Relaxed surfaces of Hg2CdS3 (Cc)

Miller indices refer to the conventional cell with roughly a = 7.3 Å, b = 12.7 Å, c = 7.3 Å, beta = 109.5°. A slab's termination, or an adsorbate's site, needn't be the most stable one. Unless it was free, the lattice is the bulk crystal's, which may come from another functional.

A (010) slab with C added as an adsorbate (1 C, 4 Cd, 8 Hg and 12 S atoms), relaxed in RPBE with the first 16 atoms held:
25
Lattice="7.413 0 0 2.4766 6.992 0 0 0 25.1216" pbc="T T F"
S 7.344 2.616 5.811
S 4.904 6.046 5.771
Hg 0.27 0.193 6.431
Cd 5.142 3.641 6.519
Hg 3.704 0.004 7.772
Hg 8.614 3.461 7.875
S 3.63 2.561 8.212
S 8.6 6.079 8.16
S 4.864 6.074 10.116
S 7.365 2.569 10.192
Cd 9.834 6.959 10.353
Hg 4.954 3.504 10.525
Hg 3.716 0.008 12.097
Cd 8.596 3.463 12.268
S 8.603 6.065 12.43
S 3.625 2.578 12.506
S 7.554 2.548 14.539
Hg 5.787 4.136 14.542
S 4.731 6.267 14.577
Hg 6.785 0.049 14.738
Cd 3.503 0.386 16.53
S 8.341 6.343 16.944
Hg 1.729 3.908 17.198
C 2.579 1.955 17.861
S 2.379 1.595 19.422

A (010) slab with C added as an adsorbate (1 C, 4 Cd, 8 Hg and 12 S atoms), relaxed in RPBE with the first 16 atoms held:
25
Lattice="7.413 0 0 2.4766 6.992 0 0 0 25.1216" pbc="T T F"
S 7.344 2.616 5.811
S 4.904 6.046 5.771
Hg 0.27 0.193 6.431
Cd 5.142 3.641 6.519
Hg 3.704 0.004 7.772
Hg 8.614 3.461 7.875
S 3.63 2.561 8.212
S 8.6 6.079 8.16
S 4.864 6.074 10.116
S 7.365 2.569 10.192
Cd 9.834 6.959 10.353
Hg 4.954 3.504 10.525
Hg 3.716 0.008 12.097
Cd 8.596 3.463 12.268
S 8.603 6.065 12.43
S 3.625 2.578 12.506
S 7.088 2.329 14.447
S 2.456 0.039 14.753
Hg 5.296 3.897 14.862
C 4.227 5.68 15.355
Hg 1.258 2.533 16.227
Hg 2.509 5.827 16.603
Cd 4.293 0.816 17.741
S 2.882 2.729 17.959
S 8.043 5.834 18.056

A (010) slab with C added as an adsorbate (1 C, 4 Cd, 8 Hg and 12 S atoms), relaxed in RPBE with the first 16 atoms held:
25
Lattice="7.413 0 0 2.4766 6.992 0 0 0 25.1216" pbc="T T F"
S 7.344 2.616 5.811
S 4.904 6.046 5.771
Hg 0.27 0.193 6.431
Cd 5.142 3.641 6.519
Hg 3.704 0.004 7.772
Hg 8.614 3.461 7.875
S 3.63 2.561 8.212
S 8.6 6.079 8.16
S 4.864 6.074 10.116
S 7.365 2.569 10.192
Cd 9.834 6.959 10.353
Hg 4.954 3.504 10.525
Hg 3.716 0.008 12.097
Cd 8.596 3.463 12.268
S 8.603 6.065 12.43
S 3.625 2.578 12.506
S 7.149 2.494 14.292
S 5.034 6.23 14.531
Hg 9.268 6.467 14.877
Hg 4.94 3.78 14.985
Hg 1.552 2.722 15.769
Cd 3.672 0.086 16.587
S 3.606 2.694 16.941
C 9.556 6.448 17.036
S 8.229 6.508 18.011

A (010) slab with C added as an adsorbate (1 C, 4 Cd, 8 Hg and 12 S atoms, net moment 0.2 μB), relaxed in RPBE with the first 16 atoms held:
25
Lattice="7.413 0 0 2.4766 6.992 0 0 0 25.1216" pbc="T T F"
S 7.344 2.616 5.811
S 4.904 6.046 5.771
Hg 0.27 0.193 6.431
Cd 5.142 3.641 6.519
Hg 3.704 0.004 7.772
Hg 8.614 3.461 7.875
S 3.63 2.561 8.212
S 8.6 6.079 8.16
S 4.864 6.074 10.116
S 7.365 2.569 10.192
Cd 9.834 6.959 10.353
Hg 4.954 3.504 10.525
Hg 3.716 0.008 12.097
Cd 8.596 3.463 12.268
S 8.603 6.065 12.43
S 3.625 2.578 12.506
Hg 5.362 3.778 14.194
Hg 7.331 0.201 14.398
S 4.881 6.216 14.509
S 7.539 2.689 14.583
S 9.007 5.924 16.738
Cd 3.413 0.062 16.766
C 5.531 0.083 17.493
Hg 1.21 0.682 18.335
S 5.921 1.074 18.774

A (010) slab (4 Cd, 8 Hg and 12 S atoms), relaxed in RPBE with the first 16 atoms held:
24
Lattice="7.413 0 0 2.4766 6.992 0 0 0 25.1216" pbc="T T F"
S 7.344 2.616 5.811
S 4.904 6.046 5.771
Hg 0.27 0.193 6.431
Cd 5.142 3.641 6.519
Hg 3.704 0.004 7.772
Hg 8.614 3.461 7.875
S 3.63 2.561 8.212
S 8.6 6.079 8.16
S 4.864 6.074 10.116
S 7.365 2.569 10.192
Cd 9.834 6.959 10.353
Hg 4.954 3.504 10.525
Hg 3.716 0.008 12.097
Cd 8.596 3.463 12.268
S 8.603 6.065 12.43
S 3.625 2.578 12.506
S 4.864 6.062 14.409
S 7.366 2.592 14.464
Hg 9.85 6.968 14.743
Hg 4.942 3.501 14.841
Cd 3.897 0.149 16.099
Hg 1.514 3.706 16.197
S 3.664 2.555 16.845
S 8.578 6.126 16.811
